Relaxed structures from a DFT study of the etch step (*O)3Si(CH3) + H2O(g) → (*O)3Si(OH) + CH4(g) (H2O replacing CH3) on α-cristobalite SiO2(101) with 4.9 single silanols per nm²

They can include metastable forms, forms that only their symmetry keeps from distorting, and reference structures, such as a clean host or a free molecule. Many lattices were held, and may come from another functional. Learned potentials proposed many of the starting structures, and made any amorphous part.

A slab (1 C, 20 H, 64 O and 32 Si atoms), relaxed in r2SCAN+rVV10 with the first 40 atoms held:
117
Lattice="12.8567 0 0 -2.0524 12.6918 0 0 0 25" pbc="T T F"
H 7.08 2.814 6
H 3.353 5.987 6
H -0.375 9.16 6
H 8.755 12.333 6
H 1.73 0.184 6.474
H 10.859 3.357 6.474
H 7.132 6.53 6.474
H 3.405 9.703 6.474
O 5.86 1.102 7.332
O 2.133 4.275 7.332
O 11.262 7.448 7.332
O 7.535 10.621 7.332
Si 6.589 2.542 7.355
Si 2.862 5.715 7.355
Si -0.866 8.888 7.355
Si 8.264 12.061 7.355
Si 2.254 0.295 7.843
O 9.267 0.518 7.774
Si 11.383 3.467 7.843
O 5.539 3.691 7.774
Si 7.656 6.64 7.843
O 1.812 6.864 7.774
Si 3.929 9.813 7.843
O 10.941 10.037 7.774
O 0 2.816 7.898
O 9.129 5.989 7.898
O 5.402 9.162 7.898
O 1.675 12.335 7.898
Si 5.232 0.017 8.345
O 2.383 1.84 8.29
Si 1.505 3.19 8.345
O 11.512 5.013 8.29
Si 10.634 6.363 8.345
O 7.785 8.186 8.29
Si 6.907 9.536 8.345
O 4.058 11.358 8.29
O 7.806 2.577 8.414
O 4.078 5.75 8.414
O 0.351 8.923 8.414
O 9.481 12.096 8.414
Si 9.11 1.722 8.848
Si 1.647 8.063 8.847
O 10.409 2.68 8.863
Si 5.379 4.893 8.854
O 6.68 5.85 8.865
O 2.953 9.016 8.869
Si 10.778 11.238 8.853
O -0.773 12.19 8.866
O 5.261 0.623 9.841
O 1.543 3.84 9.82
O 10.674 7.02 9.816
O 6.895 10.162 9.837
O 8.945 1.155 10.347
O 1.423 7.447 10.324
O 10.553 10.671 10.348
O 5.195 4.324 10.357
O 0.132 2.146 11.232
O 9.179 5.376 11.198
Si 9.988 6.777 11.248
Si 4.616 0.415 11.305
Si 0.885 3.579 11.264
O 5.45 8.558 11.335
Si 6.257 9.967 11.306
O 1.724 11.724 11.33
O 3.617 1.655 11.598
O -0.153 4.773 11.599
O 8.982 7.989 11.582
O 5.276 11.192 11.672
Si 1.914 7.668 11.847
Si 9.437 1.407 11.87
Si 5.68 4.541 11.889
Si 11.071 10.852 11.873
O -0.321 10.203 12.034
O 10.901 0.779 12.129
O 7.154 3.932 12.132
O 3.379 7.029 12.071
O 9.571 2.982 12.214
O 2.06 9.234 12.187
Si 8.699 4.332 12.347
O 5.791 6.112 12.26
O -1.646 12.414 12.272
O 5.766 0.441 12.439
Si 12.455 1.116 12.374
O 2.044 3.624 12.394
O 11.142 6.761 12.384
Si 4.902 7.452 12.382
O 7.445 9.967 12.405
Si 1.21 10.6 12.379
Si 3.369 2.764 12.75
Si -0.394 5.898 12.738
O 8.371 0.684 12.831
O 0.873 6.908 12.836
Si 8.757 9.089 12.753
O 10.033 10.079 12.846
Si 5.077 12.326 12.835
O 4.634 3.769 12.853
O -0.166 1.814 13.831
O 8.927 5.03 13.806
O 4.954 8.046 13.907
O 1.42 11.156 13.884
H 0.74 1.764 14.171
O 3.01 2.042 14.167
H 9.83 4.98 14.152
O -0.727 5.179 14.163
O 8.428 8.342 14.16
H -0.391 4.283 14.29
H 8.709 7.423 14.251
H 5.829 8.211 14.28
H 3.468 1.222 14.383
H 1.775 10.474 14.498
C 4.957 11.602 14.513
H 4.133 10.891 14.588
H 3.347 8.692 14.84
H 5.888 11.087 14.769
H 1.94 8.27 15.281
O 2.535 9.027 15.258
H 4.795 12.386 15.258

A slab (1 C, 20 H, 64 O and 32 Si atoms), relaxed in r2SCAN+rVV10 with the first 40 atoms held:
117
Lattice="12.8567 0 0 -2.0524 12.6918 0 0 0 25" pbc="T T F"
H 7.08 2.814 6
H 3.353 5.987 6
H -0.375 9.16 6
H 8.755 12.333 6
H 1.73 0.184 6.474
H 10.859 3.357 6.474
H 7.132 6.53 6.474
H 3.405 9.703 6.474
O 5.86 1.102 7.332
O 2.133 4.275 7.332
O 11.262 7.448 7.332
O 7.535 10.621 7.332
Si 6.589 2.542 7.355
Si 2.862 5.715 7.355
Si -0.866 8.888 7.355
Si 8.264 12.061 7.355
Si 2.254 0.295 7.843
O 9.267 0.518 7.774
Si 11.383 3.467 7.843
O 5.539 3.691 7.774
Si 7.656 6.64 7.843
O 1.812 6.864 7.774
Si 3.929 9.813 7.843
O 10.941 10.037 7.774
O 0 2.816 7.898
O 9.129 5.989 7.898
O 5.402 9.162 7.898
O 1.675 12.335 7.898
Si 5.232 0.017 8.345
O 2.383 1.84 8.29
Si 1.505 3.19 8.345
O 11.512 5.013 8.29
Si 10.634 6.363 8.345
O 7.785 8.186 8.29
Si 6.907 9.536 8.345
O 4.058 11.358 8.29
O 7.806 2.577 8.414
O 4.078 5.75 8.414
O 0.351 8.923 8.414
O 9.481 12.096 8.414
Si 9.106 1.719 8.855
O 10.408 2.675 8.866
Si 5.379 4.894 8.852
O 6.681 5.849 8.865
Si 1.651 8.065 8.852
O 2.953 9.021 8.866
Si 10.781 11.238 8.854
O -0.774 12.194 8.865
O 5.236 0.655 9.828
O 1.522 3.83 9.824
O 10.65 7.003 9.825
O 6.929 10.182 9.821
O 1.458 7.478 10.346
O 8.911 1.15 10.356
O 5.191 4.325 10.352
O 10.588 10.663 10.353
O 0.038 2.18 11.234
O 9.175 5.352 11.24
O 5.432 8.54 11.222
Si 4.557 0.432 11.272
Si 0.829 3.595 11.257
Si 9.965 6.768 11.261
Si 6.235 9.948 11.253
O 1.701 11.716 11.262
O 3.563 1.661 11.605
O -0.185 4.811 11.576
O 8.949 7.981 11.582
O 5.226 11.167 11.572
Si 9.368 1.364 11.897
Si 5.65 4.559 11.889
Si 1.917 7.705 11.884
Si 11.044 10.88 11.894
O 10.839 0.759 12.157
O 7.113 3.94 12.166
O 3.389 7.101 12.152
O 2.034 9.276 12.231
O -0.345 10.269 12.161
O 9.483 2.931 12.27
O 5.776 6.128 12.25
O -1.697 12.449 12.26
O 5.72 0.443 12.4
Si 12.389 1.139 12.38
O 1.978 3.619 12.397
Si 8.663 4.316 12.388
O 11.12 6.789 12.396
Si 4.934 7.5 12.37
O 7.385 9.957 12.392
Si 1.203 10.652 12.389
Si 3.318 2.786 12.749
Si -0.412 5.924 12.736
Si 8.712 9.096 12.738
Si 4.991 12.267 12.741
O 8.309 0.579 12.838
O 4.579 3.796 12.83
O 0.858 6.923 12.827
O 9.978 10.098 12.831
O -0.225 1.83 13.837
O 8.906 5.007 13.845
O 5.173 8.198 13.826
O 1.445 11.292 13.864
O -0.759 5.188 14.147
O 8.359 8.362 14.149
O 4.65 11.512 14.144
H 0.677 1.763 14.183
O 2.971 2.096 14.181
H 9.817 4.968 14.173
H 6.081 8.15 14.161
H 2.361 11.28 14.178
H -0.373 4.317 14.304
H 8.738 7.488 14.306
H 4.999 10.62 14.264
H 6.264 2.31 14.416
H 3.54 1.389 14.5
C 6.317 2.168 15.496
H 6.173 1.115 15.739
H 7.3 2.483 15.847
H 5.549 2.773 15.977

A slab (1 C, 20 H, 64 O and 32 Si atoms), relaxed in r2SCAN+rVV10 with the first 40 atoms held:
117
Lattice="12.8567 0 0 -2.0524 12.6918 0 0 0 25" pbc="T T F"
H 7.08 2.814 6
H 3.353 5.987 6
H -0.375 9.16 6
H 8.755 12.333 6
H 1.73 0.184 6.474
H 10.859 3.357 6.474
H 7.132 6.53 6.474
H 3.405 9.703 6.474
O 5.86 1.102 7.332
O 2.133 4.275 7.332
O 11.262 7.448 7.332
O 7.535 10.621 7.332
Si 6.589 2.542 7.355
Si 2.862 5.715 7.355
Si -0.866 8.888 7.355
Si 8.264 12.061 7.355
Si 2.254 0.295 7.843
O 9.267 0.518 7.774
Si 11.383 3.467 7.843
O 5.539 3.691 7.774
Si 7.656 6.64 7.843
O 1.812 6.864 7.774
Si 3.929 9.813 7.843
O 10.941 10.037 7.774
O 0 2.816 7.898
O 9.129 5.989 7.898
O 5.402 9.162 7.898
O 1.675 12.335 7.898
Si 5.232 0.017 8.345
O 2.383 1.84 8.29
Si 1.505 3.19 8.345
O 11.512 5.013 8.29
Si 10.634 6.363 8.345
O 7.785 8.186 8.29
Si 6.907 9.536 8.345
O 4.058 11.358 8.29
O 7.806 2.577 8.414
O 4.078 5.75 8.414
O 0.351 8.923 8.414
O 9.481 12.096 8.414
Si 9.107 1.721 8.846
Si 1.654 8.068 8.85
Si 10.776 11.237 8.847
O 10.41 2.676 8.867
Si 5.375 4.89 8.852
O 6.681 5.843 8.866
O 2.953 9.026 8.865
O -0.774 12.19 8.869
O 5.285 0.64 9.831
O 1.504 3.828 9.831
O 10.687 6.983 9.833
O 6.921 10.174 9.83
O 8.925 1.132 10.337
O 5.153 4.297 10.337
O 10.542 10.654 10.336
O 1.482 7.505 10.351
O 9.21 5.337 11.247
Si 4.64 0.397 11.284
O 0.145 2.146 11.306
Si 0.896 3.587 11.305
Si 10.036 6.728 11.284
O 5.548 8.489 11.288
Si 6.299 9.924 11.297
O 1.767 11.69 11.262
O 3.618 1.605 11.6
O 9.023 7.946 11.606
O -0.131 4.765 11.703
O 5.282 11.117 11.677
Si 11.083 10.819 11.849
Si 9.428 1.343 11.858
Si 5.695 4.478 11.853
Si 1.988 7.707 11.877
O 7.167 3.832 11.995
O -0.303 10.167 11.979
O 10.897 0.7 12.08
O 3.454 7.076 12.094
O 9.579 2.907 12.235
O 5.833 6.04 12.234
Si 8.687 4.255 12.335
O 2.099 9.271 12.288
Si 1.21 10.615 12.325
O -1.625 12.38 12.252
O 5.781 0.391 12.424
Si 12.438 1.056 12.359
O 2.093 3.606 12.39
O 11.181 6.724 12.424
Si 5.003 7.42 12.385
O 7.493 9.95 12.392
O 8.386 0.6 12.832
Si 3.395 2.722 12.752
O 4.681 3.699 12.849
Si -0.315 5.931 12.83
O 0.931 6.956 12.827
Si 8.792 9.06 12.755
Si 5.077 12.256 12.83
O 10.075 10.047 12.851
O 8.851 4.903 13.817
O 1.316 11.359 13.781
O 12.569 1.664 13.882
O 5.172 8.021 13.882
H 3.36 1.072 14.248
H 0.615 1.872 14.17
O 3.037 1.977 14.16
H 6.078 8.124 14.205
O 8.449 8.336 14.173
O -0.384 5.365 14.331
H 8.802 7.447 14.304
H 9.39 4.359 14.419
H 4.107 10.767 14.506
C 4.901 11.518 14.498
H 11.806 4.709 14.605
H 1.117 10.828 14.557
H 11.31 2.658 14.703
H 5.83 11.025 14.796
O 10.774 3.349 15.151
H 4.665 12.284 15.241
H 10.848 3.168 16.093

A slab (1 C, 20 H, 64 O and 32 Si atoms), relaxed in r2SCAN+rVV10 with the first 40 atoms held:
117
Lattice="12.8567 0 0 -2.0524 12.6918 0 0 0 25" pbc="T T F"
H 7.08 2.814 6
H 3.353 5.987 6
H -0.375 9.16 6
H 8.755 12.333 6
H 1.73 0.184 6.474
H 10.859 3.357 6.474
H 7.132 6.53 6.474
H 3.405 9.703 6.474
O 5.86 1.102 7.332
O 2.133 4.275 7.332
O 11.262 7.448 7.332
O 7.535 10.621 7.332
Si 6.589 2.542 7.355
Si 2.862 5.715 7.355
Si -0.866 8.888 7.355
Si 8.264 12.061 7.355
Si 2.254 0.295 7.843
O 9.267 0.518 7.774
Si 11.383 3.467 7.843
O 5.539 3.691 7.774
Si 7.656 6.64 7.843
O 1.812 6.864 7.774
Si 3.929 9.813 7.843
O 10.941 10.037 7.774
O 0 2.816 7.898
O 9.129 5.989 7.898
O 5.402 9.162 7.898
O 1.675 12.335 7.898
Si 5.232 0.017 8.345
O 2.383 1.84 8.29
Si 1.505 3.19 8.345
O 11.512 5.013 8.29
Si 10.634 6.363 8.345
O 7.785 8.186 8.29
Si 6.907 9.536 8.345
O 4.058 11.358 8.29
O 7.806 2.577 8.414
O 4.078 5.75 8.414
O 0.351 8.923 8.414
O 9.481 12.096 8.414
Si 9.105 1.721 8.848
Si 1.655 8.07 8.844
Si 10.775 11.237 8.85
O 10.411 2.673 8.866
Si 5.375 4.89 8.851
O 6.68 5.844 8.866
O 2.954 9.026 8.866
O -0.773 12.189 8.868
O 5.281 0.64 9.831
O 1.513 3.812 9.839
O 10.695 6.977 9.837
O 6.924 10.176 9.828
O 8.904 1.143 10.338
O 5.145 4.298 10.334
O 1.481 7.506 10.347
O 10.544 10.652 10.338
O 9.224 5.305 11.229
Si 4.643 0.397 11.288
O 0.159 2.128 11.329
Si 0.911 3.561 11.312
Si 10.029 6.703 11.279
O 5.554 8.486 11.278
Si 6.306 9.921 11.297
O 1.764 11.694 11.262
O 3.624 1.608 11.612
O 9.02 7.917 11.608
O -0.114 4.754 11.691
O 5.286 11.109 11.682
Si 5.705 4.476 11.844
Si 9.422 1.341 11.857
Si 2.009 7.719 11.86
Si 11.076 10.81 11.857
O 10.89 0.687 12.032
O 7.169 3.819 11.968
O -0.305 10.162 11.983
O 3.466 7.077 12.084
O 5.848 6.039 12.221
O 9.572 2.899 12.261
Si 8.682 4.251 12.345
O 2.103 9.278 12.282
Si 1.206 10.62 12.325
O -1.641 12.366 12.275
O 5.786 0.384 12.425
Si 12.418 1.046 12.382
O 2.1 3.607 12.409
O 11.179 6.694 12.427
Si 5.018 7.416 12.376
O 7.501 9.932 12.391
O 8.39 0.588 12.835
Si 3.411 2.725 12.764
O 4.687 3.713 12.847
Si -0.297 5.938 12.777
O 0.953 6.956 12.818
Si 8.79 9.032 12.759
Si 5.081 12.248 12.836
O 10.078 10.013 12.851
O 8.806 4.938 13.802
O 1.317 11.36 13.782
O 12.485 1.646 13.897
O 5.174 8.013 13.875
O 3.077 2.002 14.184
H 6.074 8.111 14.214
O 8.449 8.296 14.171
H 3.418 1.106 14.295
H 0.51 1.815 14.255
O -0.409 5.34 14.298
H 8.727 7.374 14.262
H 9.358 4.418 14.451
H 4.103 10.765 14.512
C 4.9 11.512 14.504
H 1.072 10.847 14.557
H 0.385 5.457 14.829
H 5.828 11.018 14.804
H 10.802 2.758 14.918
H 11.272 4.196 15.05
H 4.668 12.281 15.246
O 10.54 3.605 15.306

A slab (1 C, 20 H, 64 O and 32 Si atoms), relaxed in r2SCAN+rVV10 with the first 40 atoms held:
117
Lattice="12.8567 0 0 -2.0524 12.6918 0 0 0 25" pbc="T T F"
H 7.08 2.814 6
H 3.353 5.987 6
H -0.375 9.16 6
H 8.755 12.333 6
H 1.73 0.184 6.474
H 10.859 3.357 6.474
H 7.132 6.53 6.474
H 3.405 9.703 6.474
O 5.86 1.102 7.332
O 2.133 4.275 7.332
O 11.262 7.448 7.332
O 7.535 10.621 7.332
Si 6.589 2.542 7.355
Si 2.862 5.715 7.355
Si -0.866 8.888 7.355
Si 8.264 12.061 7.355
Si 2.254 0.295 7.843
O 9.267 0.518 7.774
Si 11.383 3.467 7.843
O 5.539 3.691 7.774
Si 7.656 6.64 7.843
O 1.812 6.864 7.774
Si 3.929 9.813 7.843
O 10.941 10.037 7.774
O 0 2.816 7.898
O 9.129 5.989 7.898
O 5.402 9.162 7.898
O 1.675 12.335 7.898
Si 5.232 0.017 8.345
O 2.383 1.84 8.29
Si 1.505 3.19 8.345
O 11.512 5.013 8.29
Si 10.634 6.363 8.345
O 7.785 8.186 8.29
Si 6.907 9.536 8.345
O 4.058 11.358 8.29
O 7.806 2.577 8.414
O 4.078 5.75 8.414
O 0.351 8.923 8.414
O 9.481 12.096 8.414
Si 9.104 1.717 8.839
Si 10.777 11.239 8.848
O 10.406 2.674 8.867
Si 5.379 4.89 8.854
O 6.68 5.849 8.864
Si 1.652 8.066 8.854
O 2.954 9.023 8.866
O -0.773 12.191 8.867
O 5.277 0.646 9.831
O 1.514 3.835 9.826
O 10.661 7 9.825
O 6.922 10.184 9.825
O 8.902 1.071 10.303
O 5.205 4.299 10.347
O 10.557 10.673 10.345
O 1.47 7.51 10.36
Si 4.645 0.437 11.296
O 0.119 2.206 11.323
Si 0.893 3.631 11.299
O 9.173 5.444 11.337
Si 10.021 6.817 11.289
O 5.526 8.556 11.317
Si 6.293 9.98 11.296
O 1.781 11.726 11.305
O 3.63 1.654 11.607
O -0.121 4.836 11.649
O 9.039 8.058 11.6
O 5.299 11.199 11.655
Si 9.438 1.352 11.796
Si 5.722 4.519 11.87
Si 1.986 7.714 11.885
Si -1.759 10.88 11.855
O 10.895 0.693 12.032
O 9.604 2.934 12.039
O -0.297 10.214 12.007
O 7.189 3.881 12.095
O 3.457 7.092 12.086
O 5.85 6.092 12.207
O -1.603 12.446 12.231
O 2.089 9.279 12.291
O 5.799 0.455 12.428
Si 12.42 1.098 12.36
O 2.085 3.649 12.39
Si 8.741 4.265 12.354
O 11.2 6.833 12.393
Si 4.999 7.454 12.39
O 7.482 10.025 12.397
Si 1.222 10.638 12.355
O 8.402 0.681 12.843
Si 3.398 2.776 12.756
O 4.676 3.764 12.848
Si -0.337 5.976 12.791
Si 8.793 9.16 12.76
Si 5.095 12.321 12.824
O 0.951 6.948 12.859
O 10.076 10.142 12.869
O 1.355 11.352 13.821
O 12.454 1.682 13.887
O 9.088 4.733 13.87
O 5.149 8.029 13.898
H 0.449 1.979 14.235
O 3.06 2.051 14.173
H 6.048 8.132 14.236
O 8.435 8.45 14.181
H 3.402 1.158 14.294
O -0.554 5.329 14.26
H 9.326 3.961 14.441
H 11.39 5.078 14.446
H 8.962 7.695 14.46
H 4.212 10.758 14.483
C 4.95 11.564 14.487
H 1.194 10.805 14.594
H 10.836 2.234 14.763
H 5.909 11.136 14.792
H 9.386 1.745 14.886
O 9.962 2.485 15.116
H 4.648 12.303 15.235

A slab (1 C, 20 H, 64 O and 32 Si atoms), relaxed in r2SCAN+rVV10 with the first 40 atoms held:
117
Lattice="12.8567 0 0 -2.0524 12.6918 0 0 0 25" pbc="T T F"
H 7.08 2.814 6
H 3.353 5.987 6
H -0.375 9.16 6
H 8.755 12.333 6
H 1.73 0.184 6.474
H 10.859 3.357 6.474
H 7.132 6.53 6.474
H 3.405 9.703 6.474
O 5.86 1.102 7.332
O 2.133 4.275 7.332
O 11.262 7.448 7.332
O 7.535 10.621 7.332
Si 6.589 2.542 7.355
Si 2.862 5.715 7.355
Si -0.866 8.888 7.355
Si 8.264 12.061 7.355
Si 2.254 0.295 7.843
O 9.267 0.518 7.774
Si 11.383 3.467 7.843
O 5.539 3.691 7.774
Si 7.656 6.64 7.843
O 1.812 6.864 7.774
Si 3.929 9.813 7.843
O 10.941 10.037 7.774
O 0 2.816 7.898
O 9.129 5.989 7.898
O 5.402 9.162 7.898
O 1.675 12.335 7.898
Si 5.232 0.017 8.345
O 2.383 1.84 8.29
Si 1.505 3.19 8.345
O 11.512 5.013 8.29
Si 10.634 6.363 8.345
O 7.785 8.186 8.29
Si 6.907 9.536 8.345
O 4.058 11.358 8.29
O 7.806 2.577 8.414
O 4.078 5.75 8.414
O 0.351 8.923 8.414
O 9.481 12.096 8.414
Si 9.11 1.722 8.848
Si 1.647 8.063 8.847
O 10.409 2.68 8.864
Si 5.379 4.893 8.854
O 6.68 5.849 8.865
O 2.953 9.016 8.869
Si 10.778 11.238 8.853
O -0.773 12.19 8.866
O 5.262 0.624 9.84
O 1.543 3.84 9.82
O 10.673 7.02 9.816
O 6.893 10.163 9.836
O 8.944 1.154 10.347
O 1.423 7.447 10.324
O 10.554 10.671 10.348
O 5.195 4.325 10.358
O 0.134 2.144 11.229
O 9.181 5.373 11.2
Si 9.989 6.775 11.249
Si 4.617 0.414 11.303
Si 0.886 3.578 11.263
O 5.456 8.553 11.336
Si 6.258 9.965 11.306
O 1.728 11.721 11.328
O 3.615 1.651 11.597
O -0.154 4.769 11.599
O 8.982 7.987 11.586
O 5.272 11.185 11.677
Si 1.913 7.667 11.847
Si 9.438 1.404 11.869
Si 5.679 4.539 11.89
Si 11.073 10.852 11.873
O -0.319 10.203 12.035
O 10.903 0.778 12.127
O 7.154 3.93 12.131
O 3.38 7.028 12.07
O 9.57 2.979 12.215
O 2.06 9.232 12.189
Si 8.699 4.329 12.348
O 5.79 6.109 12.265
O -1.644 12.413 12.273
O 5.768 0.441 12.436
Si 12.457 1.116 12.373
O 2.044 3.622 12.393
O 11.143 6.759 12.386
Si 4.902 7.45 12.383
O 7.448 9.97 12.403
Si 1.212 10.599 12.379
Si 3.368 2.76 12.749
Si -0.393 5.895 12.739
O 8.375 0.678 12.83
O 0.873 6.905 12.835
Si 8.758 9.09 12.754
O 10.036 10.078 12.847
Si 5.077 12.325 12.836
O 4.634 3.764 12.853
O -0.166 1.817 13.829
O 8.924 5.025 13.808
O 4.951 8.047 13.907
O 1.425 11.159 13.882
H 0.741 1.768 14.167
O 3.009 2.036 14.165
H 9.828 4.98 14.153
O -0.724 5.174 14.163
O 8.425 8.348 14.163
H -0.399 4.272 14.283
H 8.706 7.43 14.257
H 5.826 8.221 14.278
H 3.459 1.209 14.374
H 1.782 10.477 14.496
C 4.956 11.613 14.52
H 4.123 10.914 14.606
H 3.361 8.711 14.845
H 5.881 11.09 14.779
H 1.97 8.294 15.345
O 2.556 9.054 15.272
H 4.806 12.408 15.255

A slab (16 H, 64 O and 32 Si atoms), relaxed in r2SCAN+rVV10 with the first 40 atoms held:
112
Lattice="12.8567 0 0 -2.0524 12.6918 0 0 0 25" pbc="T T F"
H 7.08 2.814 6
H 3.353 5.987 6
H -0.375 9.16 6
H 8.755 12.333 6
H 1.73 0.184 6.474
H 10.859 3.357 6.474
H 7.132 6.53 6.474
H 3.405 9.703 6.474
O 5.86 1.102 7.332
O 2.133 4.275 7.332
O 11.262 7.448 7.332
O 7.535 10.621 7.332
Si 6.589 2.542 7.355
Si 2.862 5.715 7.355
Si -0.866 8.888 7.355
Si 8.264 12.061 7.355
Si 2.254 0.295 7.843
O 9.267 0.518 7.774
Si 11.383 3.467 7.843
O 5.539 3.691 7.774
Si 7.656 6.64 7.843
O 1.812 6.864 7.774
Si 3.929 9.813 7.843
O 10.941 10.037 7.774
O 0 2.816 7.898
O 9.129 5.989 7.898
O 5.402 9.162 7.898
O 1.675 12.335 7.898
Si 5.232 0.017 8.345
O 2.383 1.84 8.29
Si 1.505 3.19 8.345
O 11.512 5.013 8.29
Si 10.634 6.363 8.345
O 7.785 8.186 8.29
Si 6.907 9.536 8.345
O 4.058 11.358 8.29
O 7.806 2.577 8.414
O 4.078 5.75 8.414
O 0.351 8.923 8.414
O 9.481 12.096 8.414
Si 10.781 11.239 8.85
Si 9.107 1.72 8.851
O 10.408 2.675 8.865
Si 5.377 4.892 8.856
O 6.68 5.847 8.866
Si 1.647 8.066 8.851
O 2.956 9.016 8.868
O -0.772 12.194 8.865
O 5.272 0.639 9.835
O 1.543 3.842 9.817
O 10.639 7.004 9.826
O 6.937 10.15 9.836
O 8.926 1.138 10.349
O 1.406 7.508 10.347
O 10.586 10.668 10.346
O 5.174 4.325 10.357
O 0.096 2.151 11.201
O 1.787 11.621 11.224
Si 4.609 0.354 11.273
Si 0.874 3.572 11.254
O 9.2 5.349 11.265
Si 9.99 6.764 11.283
O 5.48 8.492 11.279
Si 6.289 9.896 11.288
O 3.58 1.548 11.62
O -0.151 4.765 11.6
O 8.983 7.974 11.644
O 5.267 11.112 11.611
Si 9.425 1.364 11.874
Si 5.657 4.5 11.895
Si 1.925 7.658 11.872
Si 11.086 10.878 11.872
O 3.396 7.017 12.003
O 10.894 0.746 12.121
O 7.134 3.887 12.098
O -0.306 10.233 12.082
O 9.528 2.926 12.25
O -1.623 12.444 12.248
O 5.758 6.055 12.324
O 2.07 9.214 12.312
O 5.76 0.347 12.417
Si 12.443 1.124 12.353
O 2.039 3.57 12.377
Si 8.669 4.292 12.381
O 11.173 6.766 12.385
Si 4.914 7.428 12.373
O 7.436 9.916 12.424
Si 1.234 10.597 12.361
Si 3.345 2.691 12.747
Si 5.077 12.247 12.747
O 8.379 0.573 12.831
O 4.623 3.677 12.834
Si -0.383 5.883 12.753
O 0.899 6.869 12.841
Si 8.792 9.102 12.801
O 10.033 10.134 12.836
O -0.191 1.831 13.807
O 1.411 11.319 13.818
O 8.811 4.934 13.863
O 5.088 8.036 13.868
H 4.882 8.966 14.016
H 0.715 1.797 14.15
O 2.977 1.974 14.165
H 9.706 5.085 14.196
O -0.725 5.154 14.165
O 4.856 11.499 14.187
H 3.297 1.072 14.29
H -0.436 4.239 14.274
O 8.692 8.462 14.28
H 2.252 11.175 14.266
H 8.067 7.745 14.418
H 5.536 11.623 14.854
